Relaxed structures from a DFT study of B in place of Al paired with Sc in place of Al at the 180° domain wall on (11-20) in wurtzite AlN

They can include metastable forms and reference structures, such as a clean host or a free molecule. Learned potentials proposed many of the starting structures, and made any amorphous part.

The defect with the wall at one place (Al118BN120Sc), relaxed in r2SCAN+rVV10:
240
Lattice="9.9454 0 0 0 10.7515 0 -0.0003 2.6871 23.3518" pbc="T T T"
N 2.797 2.969 0.811
Al 4.712 2.98 0.817
N 7.769 2.967 0.811
Al 9.685 2.98 0.813
N 0.309 4.744 0.805
Al 2.225 4.732 0.815
N 5.284 4.744 0.811
Al 7.199 4.731 0.816
N 2.798 8.345 0.809
N 7.769 8.343 0.81
Al 4.713 8.356 0.816
Al 9.684 8.356 0.809
N 0.31 10.12 0.808
Al 2.226 10.109 0.815
N 5.284 10.12 0.812
Al 7.199 10.107 0.816
N 2.808 0.277 2.342
Al 4.699 0.275 2.339
N 7.78 0.276 2.344
Al 9.671 0.276 2.335
N 0.322 2.061 2.34
Al 2.213 2.063 2.338
N 5.294 2.061 2.345
Al 7.185 2.062 2.34
Al 9.672 5.65 2.334
N 2.808 5.652 2.342
Al 4.699 5.65 2.339
N 7.781 5.651 2.344
N 0.322 7.436 2.332
Al 2.213 7.438 2.334
N 5.295 7.436 2.344
Al 7.185 7.437 2.338
N 2.804 2.961 3.893
Al 4.702 2.961 3.897
N 7.776 2.958 3.896
Al 9.675 2.96 3.892
N 0.318 4.752 3.887
Al 2.215 4.753 3.894
N 5.29 4.754 3.896
Al 7.189 4.752 3.897
N 2.808 8.337 3.887
Al 4.705 8.336 3.896
N 7.775 8.335 3.894
Al 9.673 8.338 3.878
N 0.319 10.129 3.888
Al 2.217 10.128 3.892
N 5.291 10.129 3.895
Al 7.188 10.127 3.897
N 0.318 2.059 5.441
Al 2.217 2.065 5.446
N 5.291 2.064 5.449
Al 7.188 2.062 5.449
Al 4.703 5.649 5.449
N 7.779 5.647 5.449
Al 9.679 5.649 5.44
N 2.803 5.651 5.448
N 0.318 7.443 5.415
Al 2.216 7.445 5.436
N 5.295 7.439 5.449
N 2.805 11.024 5.444
Al 4.703 11.023 5.448
Al 9.677 11.021 5.441
Al 7.191 7.439 5.452
N 7.779 11.021 5.45
N 2.809 2.96 6.997
Al 4.705 2.961 7.001
N 7.771 2.955 7.004
Al 9.668 2.961 6.985
N 0.319 4.734 6.981
Al 2.215 4.747 6.995
Al 7.186 4.75 6.999
N 5.29 4.754 7.002
N 2.823 8.345 6.984
Al 4.716 8.34 7
N 7.771 8.33 7.015
Al 9.672 8.33 6.969
N 0.316 10.132 7.003
Al 2.219 10.133 6.997
N 5.297 10.132 7.002
Al 7.192 10.126 7.004
N 0.366 7.354 8.415
N 0.317 2.101 8.546
Al 9.665 5.621 8.53
Al 2.231 7.412 8.5
N 2.827 11.047 8.537
Al 9.662 11.069 8.541
Al 2.21 2.078 8.554
N 5.296 2.068 8.56
Al 7.186 2.065 8.569
N 2.818 5.633 8.558
Al 4.706 5.642 8.564
N 7.773 5.643 8.555
N 5.278 7.441 8.573
Al 7.192 7.436 8.59
Al 4.714 11.031 8.556
N 7.77 11.022 8.566
N 2.785 2.973 10.097
Al 4.708 2.983 10.088
N 7.773 2.964 10.103
Al 9.687 2.982 10.106
Al 2.208 4.741 10.095
N 5.287 4.746 10.098
Al 7.204 4.734 10.097
N 0.284 4.782 10.122
N 2.675 8.347 10.093
Al 4.655 8.349 10.097
N 7.775 8.311 10.143
N 5.261 10.105 10.094
Al 7.201 10.081 10.1
Al 2.249 10.181 10.078
N 0.353 10.287 10.074
Sc 9.902 8.335 10.166
Al 2.902 2.046 11.736
N 4.815 2.049 11.718
Al 7.864 2.025 11.734
N 2.313 5.644 11.737
Al 5.369 5.684 11.726
N 7.3 5.669 11.731
N 4.722 7.436 11.735
N 2.343 11.035 11.743
Al 5.367 11.025 11.738
N 7.296 11.007 11.737
N 9.779 2.034 11.75
Al 0.412 5.668 11.811
Al 2.803 7.428 11.76
Al 7.902 7.425 11.799
Al 0.43 11.023 11.768
N 9.834 7.461 12.056
Al 5.395 2.958 13.247
Al 5.365 8.333 13.248
Al 7.915 10.072 13.246
Al 0.425 2.942 13.265
N 2.317 2.96 13.261
N 7.281 2.956 13.254
Al 2.915 4.743 13.258
N 4.805 4.747 13.252
Al 7.873 4.74 13.254
N 9.76 4.711 13.283
B 0.441 8.288 13.306
N 2.1 8.332 13.275
N 7.234 8.335 13.266
N 9.833 9.916 13.254
Al 2.848 10.095 13.266
N 4.75 10.101 13.256
N 9.841 7.537 14.683
Al 2.905 2.05 14.806
Al 7.879 2.044 14.796
N 9.777 2.014 14.794
N 4.805 2.051 14.797
N 2.309 5.643 14.8
Al 0.418 5.681 14.778
Al 5.388 5.661 14.799
N 7.297 5.667 14.799
Al 2.846 7.443 14.797
N 4.754 7.442 14.79
Al 7.913 7.459 14.776
Al 0.418 10.957 14.795
N 2.309 11.014 14.813
Al 5.389 11.007 14.791
N 7.297 11.002 14.782
Al 0.416 2.954 16.334
N 2.315 2.958 16.348
Al 5.394 2.956 16.344
N 7.295 2.957 16.341
Al 2.904 4.749 16.347
N 4.805 4.749 16.344
Al 7.878 4.754 16.343
N 9.777 4.765 16.33
Al 5.386 8.328 16.337
N 7.293 8.326 16.335
Al 0.426 8.351 16.321
Al 7.874 10.121 16.348
N 2.316 8.34 16.36
Al 2.911 10.125 16.358
N 4.808 10.123 16.35
N 9.768 10.124 16.361
Al 2.906 2.064 17.9
N 4.805 2.063 17.898
Al 7.88 2.064 17.897
N 9.777 2.068 17.895
Al 0.421 5.646 17.89
N 2.319 5.646 17.899
Al 5.393 5.644 17.898
N 7.29 5.644 17.898
Al 2.908 7.437 17.9
N 4.807 7.436 17.896
Al 7.878 7.436 17.89
N 9.777 7.438 17.871
Al 0.42 11.027 17.899
N 2.319 11.025 17.904
Al 5.393 11.022 17.9
N 7.29 11.023 17.897
Al 0.421 2.962 19.446
Al 5.394 2.959 19.448
N 7.292 2.958 19.45
Al 7.88 4.75 19.447
Al 2.908 4.75 19.449
N 9.778 4.754 19.445
Al 0.419 8.334 19.433
N 2.318 8.333 19.449
Al 5.395 8.334 19.445
N 7.294 8.333 19.445
Al 7.881 10.126 19.446
N 9.778 10.127 19.448
N 2.319 2.959 19.452
N 4.805 4.75 19.451
Al 2.907 10.125 19.45
N 4.805 10.126 19.451
Al 5.398 5.649 21.004
Al 0.425 5.65 21.001
N 2.316 5.651 21
N 7.288 5.65 20.998
Al 2.911 7.437 21.003
N 4.802 7.435 20.998
Al 7.884 7.436 21.001
N 9.775 7.436 20.99
Al 0.425 11.025 21.002
N 2.316 11.026 21.001
Al 5.397 11.024 21.005
N 7.288 11.026 20.998
Al 2.911 12.812 21.005
N 4.802 12.81 21
Al 7.884 12.812 21.004
N 9.775 12.811 20.997
Al 0.412 2.98 22.524
N 2.327 2.968 22.531
Al 5.384 2.979 22.527
N 7.3 2.966 22.531
Al 2.898 4.732 22.527
N 4.814 4.743 22.532
Al 7.87 4.731 22.526
N 9.785 4.744 22.528
N 2.327 8.343 22.53
N 7.3 8.341 22.529
Al 0.411 8.355 22.52
Al 5.385 8.354 22.526
Al 2.899 10.107 22.526
N 4.814 10.118 22.532
Al 7.869 10.105 22.525
N 9.784 10.118 22.527

The defect with the wall at one place (Al118BN120Sc), relaxed in r2SCAN+rVV10:
240
Lattice="9.9454 0 0 0 10.7515 0 -0.0003 2.6871 23.3518" pbc="T T T"
N 2.804 2.968 0.814
Al 4.719 2.981 0.819
N 7.776 2.966 0.812
Al 9.692 2.98 0.816
N 0.316 4.744 0.808
Al 2.231 4.732 0.818
N 5.291 4.745 0.813
Al 7.206 4.731 0.817
N 2.804 8.344 0.813
N 7.776 8.342 0.811
Al 4.719 8.356 0.818
Al 9.692 8.356 0.813
N 0.316 10.12 0.811
Al 2.232 10.108 0.818
N 5.29 10.12 0.814
Al 7.206 10.107 0.818
N 2.813 0.276 2.346
Al 4.704 0.275 2.342
N 7.785 0.275 2.347
Al 9.677 0.276 2.339
N 0.327 2.061 2.344
Al 2.218 2.062 2.341
N 5.299 2.061 2.348
Al 7.19 2.062 2.341
Al 9.677 5.65 2.337
N 2.813 5.651 2.346
Al 4.704 5.65 2.341
N 7.785 5.651 2.345
N 0.327 7.436 2.338
Al 2.218 7.438 2.34
N 5.299 7.436 2.346
Al 7.19 7.437 2.339
N 2.807 2.96 3.898
Al 4.705 2.961 3.9
N 7.78 2.959 3.898
Al 9.679 2.96 3.897
N 0.321 4.753 3.893
Al 2.219 4.753 3.9
N 5.293 4.754 3.898
Al 7.192 4.752 3.899
N 2.809 8.336 3.895
Al 4.706 8.337 3.898
N 7.779 8.335 3.894
Al 9.677 8.338 3.886
N 0.321 10.13 3.894
Al 2.22 10.128 3.898
N 5.294 10.129 3.898
Al 7.191 10.128 3.9
N 0.32 2.062 5.448
Al 9.679 5.65 5.445
N 0.318 7.444 5.429
Al 2.216 7.444 5.448
Al 7.191 7.441 5.448
Al 9.677 11.023 5.447
Al 2.219 2.065 5.45
N 5.293 2.064 5.451
Al 7.19 2.063 5.45
Al 4.703 5.649 5.451
N 7.78 5.648 5.451
N 2.805 5.651 5.453
N 5.293 7.441 5.45
N 2.806 11.024 5.45
Al 4.705 11.023 5.451
N 7.78 11.022 5.454
N 2.809 2.961 7.002
Al 4.706 2.96 7.004
N 7.776 2.958 7.004
Al 9.674 2.963 6.995
N 0.318 4.741 6.992
Al 2.216 4.751 7.005
N 5.292 4.752 7.003
Al 7.188 4.751 7.003
N 2.809 8.343 7.001
Al 4.702 8.339 7
N 7.773 8.333 7.008
Al 9.675 8.331 6.984
N 0.314 10.134 7.009
Al 2.216 10.134 7.005
N 5.296 10.13 7.006
Al 7.193 10.129 7.011
Al 9.669 5.627 8.542
N 0.355 7.376 8.462
Al 2.23 7.422 8.539
N 2.817 11.037 8.548
Al 9.672 11.068 8.549
N 0.318 2.106 8.558
Al 2.216 2.077 8.557
N 5.294 2.072 8.561
Al 7.191 2.07 8.562
N 2.81 5.632 8.565
Al 4.701 5.637 8.559
N 7.769 5.643 8.562
N 5.257 7.439 8.56
Al 7.161 7.435 8.555
Al 4.709 11.031 8.554
N 7.771 11.025 8.571
N 2.805 2.972 10.118
Al 4.702 2.958 10.121
N 7.787 2.958 10.121
Al 9.677 2.976 10.138
N 5.296 4.745 10.116
Al 7.19 4.745 10.125
N 0.313 4.795 10.149
Al 2.209 4.764 10.13
N 2.732 8.332 10.145
Al 4.667 8.334 10.124
N 7.679 8.331 10.119
N 5.266 10.128 10.12
Al 7.166 10.13 10.133
Al 2.235 10.165 10.11
N 0.372 10.269 10.096
Sc 9.745 8.331 10.199
N 5.296 2.04 11.643
Al 7.218 2.022 11.649
Al 2.224 2.054 11.646
Al 4.7 5.658 11.64
Al 7.15 7.402 11.646
N 0.311 2.058 11.67
N 2.789 5.661 11.665
N 7.766 5.654 11.656
Al 9.687 5.685 11.726
Al 2.205 7.425 11.741
N 5.23 7.427 11.654
N 2.788 11.043 11.657
Al 4.693 11.039 11.655
N 7.815 11.008 11.67
Al 9.736 11.024 11.676
N 0.316 7.448 11.988
Al 0.42 2.968 13.299
N 2.337 2.967 13.284
Al 5.392 2.968 13.278
N 7.301 2.953 13.277
Al 2.91 4.725 13.293
N 4.825 4.735 13.274
Al 7.862 4.715 13.288
N 9.771 4.711 13.305
B 0.521 8.314 13.332
N 7.254 8.324 13.265
Al 5.37 8.353 13.287
N 9.875 9.889 13.259
Al 7.933 10.027 13.274
Al 2.849 10.109 13.291
N 4.768 10.098 13.279
N 2.173 8.377 13.358
Al 7.942 7.452 14.746
N 9.865 7.536 14.657
N 4.815 2.043 14.802
Al 7.894 2.033 14.789
N 9.784 2.005 14.79
Al 2.922 2.053 14.805
Al 0.441 5.688 14.763
N 2.324 5.652 14.806
Al 5.408 5.658 14.796
N 7.307 5.668 14.801
Al 2.885 7.444 14.821
N 4.775 7.433 14.799
Al 0.436 10.954 14.779
N 2.318 11.03 14.819
Al 5.411 11.005 14.785
N 7.313 10.992 14.776
Al 0.429 2.953 16.333
Al 5.41 2.954 16.347
N 7.31 2.952 16.339
N 4.82 4.747 16.345
Al 7.895 4.751 16.342
N 9.794 4.767 16.323
Al 0.442 8.348 16.313
Al 5.411 8.326 16.341
N 7.318 8.318 16.323
N 4.826 10.12 16.349
Al 7.893 10.115 16.346
N 2.328 2.96 16.35
Al 2.919 4.749 16.352
N 2.331 8.341 16.373
Al 2.927 10.126 16.359
N 9.785 10.123 16.354
Al 2.919 2.064 17.901
N 4.818 2.061 17.899
Al 7.893 2.061 17.896
N 9.79 2.067 17.893
Al 0.436 5.645 17.888
N 2.334 5.646 17.902
Al 5.408 5.641 17.899
N 7.305 5.641 17.896
Al 2.923 7.438 17.907
N 4.823 7.435 17.897
Al 7.894 7.433 17.884
N 9.792 7.436 17.865
Al 0.434 11.024 17.895
N 2.333 11.025 17.904
Al 5.407 11.02 17.899
N 7.304 11.019 17.894
Al 0.433 2.96 19.445
Al 5.406 2.957 19.45
N 7.304 2.955 19.449
Al 7.893 4.748 19.447
N 9.791 4.753 19.444
Al 0.432 8.333 19.431
Al 5.409 8.333 19.447
N 7.308 8.33 19.441
Al 7.894 10.124 19.445
N 9.791 10.127 19.446
N 2.331 2.958 19.453
Al 2.92 4.749 19.451
N 4.818 4.749 19.452
N 2.33 8.333 19.455
Al 2.92 10.125 19.452
N 4.818 10.124 19.452
Al 0.435 5.649 21.001
N 2.326 5.65 21.002
Al 5.408 5.648 21.006
N 7.299 5.648 20.998
Al 2.921 7.436 21.007
N 4.814 7.434 21
Al 7.895 7.434 21
N 9.786 7.435 20.989
Al 0.435 11.023 21.002
N 2.326 11.025 21.002
Al 5.408 11.023 21.006
N 7.299 11.023 20.997
Al 2.921 12.811 21.007
N 4.813 12.809 21.002
Al 7.894 12.81 21.004
N 9.785 12.81 20.997
Al 0.42 2.979 22.526
N 2.336 2.966 22.534
Al 5.393 2.979 22.529
N 7.309 2.965 22.532
Al 2.907 4.73 22.529
N 4.823 4.743 22.535
Al 7.879 4.729 22.527
N 9.795 4.744 22.53
N 2.336 8.342 22.534
N 7.309 8.339 22.53
Al 0.42 8.354 22.521
Al 5.394 8.354 22.527
Al 2.907 10.106 22.529
N 4.823 10.118 22.534
Al 7.879 10.104 22.525
N 9.794 10.118 22.529

The defect with the wall at one place (Al118BN120Sc), relaxed in r2SCAN+rVV10:
240
Lattice="9.9454 0 0 0 10.7515 0 -0.0003 2.6871 23.3518" pbc="T T T"
N 2.801 2.968 0.813
Al 4.716 2.98 0.819
N 7.774 2.966 0.812
Al 9.689 2.98 0.816
N 0.313 4.745 0.807
Al 2.229 4.732 0.817
N 5.288 4.745 0.813
Al 7.204 4.731 0.817
N 2.801 8.344 0.811
N 7.774 8.342 0.811
Al 4.716 8.356 0.818
Al 9.689 8.356 0.813
N 0.314 10.121 0.81
Al 2.23 10.108 0.818
N 5.287 10.12 0.814
Al 7.203 10.107 0.818
N 2.811 0.275 2.346
Al 4.702 0.274 2.342
N 7.783 0.275 2.346
Al 9.675 0.275 2.339
N 0.325 2.061 2.344
Al 2.216 2.062 2.341
N 5.297 2.061 2.347
Al 7.188 2.061 2.341
Al 4.702 5.649 2.341
Al 9.675 5.649 2.337
N 2.811 5.65 2.346
N 7.784 5.65 2.345
N 0.325 7.436 2.337
Al 2.216 7.437 2.339
N 5.297 7.436 2.346
Al 7.188 7.436 2.339
N 2.806 2.958 3.898
Al 4.704 2.96 3.901
N 7.779 2.958 3.897
Al 9.677 2.959 3.897
N 0.32 4.751 3.892
Al 2.217 4.751 3.899
N 5.292 4.753 3.898
Al 7.191 4.751 3.898
N 2.807 8.334 3.895
Al 4.705 8.335 3.899
N 7.777 8.335 3.893
Al 9.675 8.337 3.885
N 0.32 10.128 3.894
Al 2.218 10.126 3.899
N 5.292 10.128 3.898
Al 7.19 10.127 3.899
N 0.319 2.059 5.448
Al 7.189 2.062 5.45
N 7.779 5.647 5.45
Al 9.679 5.648 5.445
N 0.318 7.442 5.426
Al 2.216 7.441 5.447
Al 7.19 7.439 5.447
Al 9.677 11.02 5.448
Al 2.218 2.062 5.451
N 5.292 2.062 5.452
N 2.804 5.648 5.454
Al 4.703 5.647 5.452
N 5.292 7.439 5.451
N 2.805 11.021 5.452
Al 4.704 11.021 5.452
N 7.779 11.022 5.451
N 2.808 2.956 7.004
Al 4.705 2.958 7.005
N 7.775 2.958 7.003
Al 9.672 2.96 6.995
N 0.318 4.738 6.992
Al 2.215 4.746 7.004
N 5.292 4.75 7.004
Al 7.189 4.75 7.002
N 2.81 8.339 7.001
Al 4.702 8.337 7.002
N 7.772 8.332 7.004
Al 9.675 8.328 6.981
N 0.313 10.131 7.011
Al 2.215 10.129 7.008
N 5.295 10.128 7.006
Al 7.192 10.128 7.006
Al 9.674 5.622 8.545
N 0.359 7.372 8.455
Al 2.235 7.417 8.54
N 0.317 2.101 8.558
Al 2.215 2.071 8.561
N 5.293 2.069 8.564
Al 7.191 2.071 8.563
N 2.812 5.625 8.564
Al 4.703 5.633 8.563
N 7.771 5.645 8.559
N 5.258 7.435 8.563
Al 7.164 7.436 8.553
N 2.813 11.031 8.553
Al 4.704 11.028 8.556
N 7.772 11.028 8.561
Al 9.674 11.063 8.555
N 2.797 2.954 10.126
Al 4.699 2.955 10.119
N 7.785 2.961 10.12
Al 9.684 2.967 10.137
N 5.292 4.749 10.124
Al 2.216 4.756 10.127
Al 7.194 4.752 10.117
N 2.728 8.314 10.15
Al 4.684 8.323 10.132
N 7.689 8.336 10.106
N 5.256 10.127 10.118
Al 7.16 10.134 10.11
Al 2.244 10.158 10.119
N 0.369 10.274 10.113
N 0.313 4.793 10.153
Sc 9.756 8.327 10.186
N 0.326 2.042 11.699
Al 2.216 2.047 11.685
N 5.298 2.049 11.667
Al 7.19 2.057 11.669
Al 4.704 5.647 11.682
N 7.784 5.65 11.671
N 2.808 5.652 11.682
N 5.312 7.431 11.686
Al 7.207 7.439 11.681
N 2.809 11.009 11.704
Al 4.705 11.011 11.694
N 7.79 11.027 11.655
Al 9.674 10.999 11.704
Al 9.668 5.662 11.758
Al 2.193 7.43 11.777
N 0.299 7.459 12.02
N 2.81 2.96 13.199
Al 4.721 2.97 13.196
N 7.77 2.962 13.199
Al 9.685 2.963 13.207
N 0.321 4.708 13.225
Al 2.233 4.715 13.203
N 5.293 4.734 13.204
Al 7.203 4.725 13.191
N 2.864 8.347 13.223
B 9.626 8.324 13.232
Al 4.736 8.355 13.204
N 7.964 8.355 13.152
N 0.235 9.893 13.21
Al 2.178 10.041 13.195
N 5.358 10.092 13.19
Al 7.278 10.093 13.191
N 9.821 7.531 14.69
Al 2.893 2.016 14.82
N 4.817 2.029 14.823
Al 7.876 2.038 14.833
N 9.787 2.015 14.819
Al 0.421 5.721 14.793
N 2.336 5.666 14.822
Al 5.409 5.669 14.833
N 7.328 5.676 14.81
Al 2.925 7.419 14.838
N 4.843 7.424 14.832
Al 7.927 7.443 14.793
Al 0.371 10.978 14.813
N 2.288 11.01 14.8
Al 5.42 11.026 14.82
N 7.33 11.023 14.828
Al 0.432 2.963 16.327
N 2.322 2.958 16.341
Al 5.403 2.955 16.343
N 7.296 2.97 16.348
Al 2.919 4.745 16.339
N 4.813 4.742 16.349
Al 7.898 4.758 16.336
N 9.789 4.77 16.323
Al 5.418 8.335 16.348
N 7.308 8.336 16.334
Al 0.437 8.35 16.302
Al 2.913 10.123 16.333
N 4.809 10.12 16.344
N 2.327 8.338 16.352
Al 7.895 10.12 16.359
N 9.776 10.118 16.37
Al 2.914 2.064 17.898
N 4.812 2.063 17.899
Al 7.888 2.067 17.901
N 9.786 2.073 17.891
Al 0.435 5.648 17.889
N 2.332 5.644 17.896
Al 5.404 5.644 17.901
N 7.302 5.647 17.894
Al 2.918 7.438 17.9
N 4.818 7.438 17.899
Al 7.893 7.437 17.889
N 9.792 7.439 17.863
Al 0.432 11.03 17.9
N 2.33 11.023 17.892
Al 5.397 11.023 17.899
N 7.296 11.026 17.901
Al 0.429 2.963 19.445
N 2.327 2.959 19.45
Al 5.402 2.959 19.449
Al 2.917 4.75 19.448
Al 7.889 4.753 19.445
N 9.787 4.756 19.443
Al 0.428 8.336 19.429
N 2.326 8.334 19.448
Al 5.405 8.334 19.448
N 7.305 8.334 19.443
Al 2.915 10.126 19.445
Al 7.889 10.128 19.448
N 9.787 10.13 19.447
N 7.3 2.96 19.451
N 4.815 4.751 19.452
N 4.813 10.126 19.451
Al 5.405 5.649 21.006
Al 0.432 5.651 21
N 2.323 5.651 21
N 7.296 5.651 20.998
Al 2.918 7.437 21.003
N 4.81 7.436 21
Al 7.892 7.437 21
N 9.783 7.437 20.988
Al 0.432 11.025 21.003
N 2.323 11.026 20.998
Al 5.404 11.025 21.005
N 7.295 11.026 21
Al 2.918 12.812 21.005
N 4.809 12.811 21.001
Al 7.891 12.813 21.005
N 9.782 12.813 20.997
Al 0.417 2.981 22.526
N 2.333 2.967 22.532
Al 5.39 2.979 22.529
N 7.305 2.967 22.533
Al 2.904 4.731 22.528
N 4.819 4.744 22.534
Al 7.876 4.731 22.526
N 9.792 4.745 22.529
N 2.333 8.343 22.531
N 7.306 8.341 22.53
Al 0.417 8.355 22.52
Al 5.39 8.355 22.528
Al 2.904 10.107 22.526
N 4.819 10.119 22.533
Al 7.876 10.106 22.526
N 9.791 10.119 22.529

The defect with the wall at one place (Al118BN120Sc), relaxed in r2SCAN+rVV10:
240
Lattice="9.9454 0 0 0 10.7515 0 -0.0003 2.6871 23.3518" pbc="T T T"
N 2.8 2.967 0.813
Al 4.715 2.98 0.819
N 7.773 2.967 0.813
Al 9.688 2.98 0.817
N 0.314 4.744 0.809
Al 2.229 4.732 0.816
N 5.286 4.744 0.813
Al 7.202 4.731 0.818
N 2.801 8.343 0.811
N 7.773 8.343 0.812
Al 4.715 8.355 0.818
Al 9.688 8.356 0.814
N 0.314 10.121 0.811
Al 2.229 10.108 0.818
N 5.286 10.12 0.814
Al 7.202 10.107 0.819
N 2.811 0.276 2.345
Al 4.702 0.274 2.342
N 7.783 0.276 2.346
Al 9.675 0.275 2.339
N 0.325 2.061 2.344
Al 2.216 2.062 2.341
N 5.297 2.061 2.347
Al 7.188 2.062 2.341
Al 4.702 5.65 2.341
Al 9.675 5.65 2.338
N 2.811 5.651 2.345
N 7.784 5.651 2.346
N 0.325 7.436 2.337
Al 2.216 7.437 2.339
N 5.297 7.436 2.345
Al 7.187 7.437 2.34
N 2.807 2.959 3.897
Al 4.705 2.96 3.9
N 7.779 2.958 3.897
Al 9.678 2.96 3.897
N 0.321 4.752 3.892
Al 2.218 4.752 3.898
N 5.293 4.753 3.898
Al 7.191 4.751 3.899
N 2.808 8.335 3.893
Al 4.705 8.336 3.898
N 7.778 8.335 3.894
Al 9.676 8.337 3.885
N 0.321 10.129 3.893
Al 2.219 10.127 3.898
N 5.293 10.129 3.897
Al 7.191 10.127 3.898
N 0.321 2.06 5.447
Al 2.22 2.063 5.45
Al 7.191 2.063 5.45
Al 9.68 5.649 5.444
N 0.32 7.442 5.425
Al 2.217 7.442 5.445
N 5.295 7.44 5.45
Al 7.192 7.44 5.448
Al 9.678 11.021 5.447
N 5.293 2.063 5.451
N 2.806 5.649 5.452
Al 4.705 5.648 5.451
N 7.781 5.648 5.45
N 2.806 11.022 5.45
Al 4.705 11.022 5.45
N 7.781 11.022 5.45
N 2.811 2.958 7.003
Al 4.707 2.959 7.004
N 7.777 2.959 7.003
Al 9.674 2.961 6.993
N 0.32 4.738 6.99
Al 2.218 4.747 7.002
N 5.295 4.752 7.003
Al 7.191 4.751 7.002
N 2.814 8.341 6.997
Al 4.705 8.339 7
N 7.775 8.332 7.006
Al 9.678 8.329 6.979
N 0.316 10.132 7.009
Al 2.217 10.13 7.005
N 5.298 10.13 7.005
Al 7.195 10.129 7.005
Al 9.676 5.623 8.542
N 0.363 7.371 8.451
Al 2.239 7.418 8.534
N 2.817 11.034 8.549
N 0.32 2.103 8.556
Al 2.217 2.074 8.559
N 5.295 2.071 8.562
Al 7.193 2.072 8.562
N 2.815 5.628 8.561
Al 4.706 5.635 8.561
N 7.775 5.645 8.56
N 5.263 7.436 8.561
Al 7.167 7.436 8.557
Al 4.707 11.03 8.553
N 7.775 11.028 8.561
Al 9.677 11.066 8.55
N 2.8 2.958 10.123
Al 4.704 2.957 10.12
N 7.787 2.961 10.119
Al 9.686 2.968 10.136
N 0.317 4.791 10.148
Al 2.22 4.758 10.125
N 5.296 4.75 10.12
Al 7.197 4.753 10.121
N 2.737 8.322 10.139
Al 4.694 8.326 10.13
N 7.691 8.336 10.114
N 5.261 10.13 10.114
Al 7.164 10.135 10.111
Al 2.247 10.165 10.117
N 0.374 10.279 10.108
Sc 9.757 8.333 10.177
N 0.322 2.055 11.698
Al 2.22 2.056 11.678
N 5.297 2.058 11.669
Al 7.196 2.058 11.667
N 2.808 5.649 11.678
Al 4.711 5.648 11.672
N 7.782 5.641 11.678
Al 9.675 5.654 11.746
Al 2.209 7.435 11.749
N 5.313 7.439 11.684
Al 7.224 7.44 11.694
N 2.811 11.014 11.698
Al 4.713 11.015 11.685
N 7.785 11.017 11.66
Al 9.679 11.006 11.693
N 0.303 7.458 11.996
Al 9.672 2.945 13.243
N 2.82 2.959 13.223
Al 4.707 2.955 13.226
N 7.782 2.957 13.221
N 0.335 4.716 13.248
Al 2.221 4.74 13.233
N 5.296 4.743 13.222
Al 7.185 4.743 13.229
N 2.863 8.341 13.238
Al 4.728 8.335 13.232
N 7.996 8.328 13.219
N 0.266 9.915 13.216
Al 2.182 10.075 13.223
N 5.356 10.101 13.215
Al 7.26 10.095 13.219
B 9.66 8.293 13.262
N 0.238 7.543 14.622
N 0.321 1.999 14.738
Al 2.235 2.021 14.736
N 5.289 2.038 14.747
Al 7.204 2.029 14.741
N 2.79 5.682 14.747
Al 4.722 5.684 14.74
N 7.786 5.655 14.741
Al 9.689 5.709 14.715
Al 2.185 7.44 14.71
N 5.356 7.429 14.73
Al 7.284 7.435 14.735
N 2.798 11.006 14.73
Al 4.726 11.02 14.731
N 7.782 11.022 14.747
Al 9.691 10.974 14.726
Al 0.378 8.368 16.344
Al 0.416 2.973 16.361
N 2.33 2.964 16.362
Al 5.39 2.979 16.373
N 7.309 2.97 16.369
Al 2.897 4.732 16.371
N 4.813 4.742 16.365
Al 7.889 4.732 16.371
N 9.808 4.757 16.351
N 2.294 8.329 16.358
Al 5.417 8.348 16.368
N 7.326 8.349 16.38
Al 2.895 10.089 16.371
N 4.813 10.103 16.371
Al 7.878 10.115 16.388
N 9.786 10.126 16.388
Al 2.915 2.06 17.892
N 4.806 2.059 17.899
Al 7.889 2.064 17.899
N 9.78 2.066 17.899
Al 0.434 5.648 17.894
N 2.323 5.647 17.903
Al 5.402 5.647 17.892
N 7.294 5.648 17.898
Al 2.909 7.434 17.884
N 4.805 7.434 17.89
Al 7.892 7.433 17.902
N 9.78 7.431 17.884
Al 0.432 11.03 17.9
N 2.323 11.023 17.897
Al 5.396 11.022 17.895
N 7.287 11.032 17.907
Al 0.428 2.962 19.45
N 2.326 2.956 19.449
N 4.813 4.752 19.45
N 9.784 4.753 19.448
Al 0.428 8.336 19.439
N 2.325 8.332 19.443
Al 5.397 8.333 19.446
Al 2.913 10.124 19.449
Al 5.399 2.959 19.451
N 7.297 2.958 19.453
Al 2.915 4.748 19.451
Al 7.885 4.75 19.451
N 7.296 8.333 19.451
N 4.81 10.126 19.451
Al 7.885 10.126 19.453
N 9.783 10.129 19.45
Al 0.429 5.65 21.003
N 2.32 5.65 21
Al 5.402 5.648 21.005
N 7.293 5.651 21.001
Al 2.915 7.436 21.001
N 4.806 7.434 20.998
Al 7.889 7.437 21.005
N 9.78 7.436 20.994
Al 0.429 11.024 21.005
N 2.32 11.025 21
Al 5.401 11.024 21.005
N 7.292 11.026 21.002
Al 2.915 12.812 21.005
N 4.806 12.81 21.001
Al 7.888 12.812 21.006
N 9.78 12.811 21
Al 0.416 2.98 22.527
N 2.331 2.967 22.532
Al 5.388 2.979 22.529
N 7.304 2.967 22.534
Al 2.902 4.731 22.528
N 4.818 4.743 22.533
Al 7.874 4.731 22.528
N 9.79 4.744 22.532
N 2.331 8.342 22.53
N 7.304 8.341 22.533
Al 0.416 8.355 22.524
Al 5.388 8.354 22.527
Al 2.902 10.106 22.527
N 4.817 10.118 22.533
Al 7.874 10.106 22.528
N 9.789 10.118 22.531
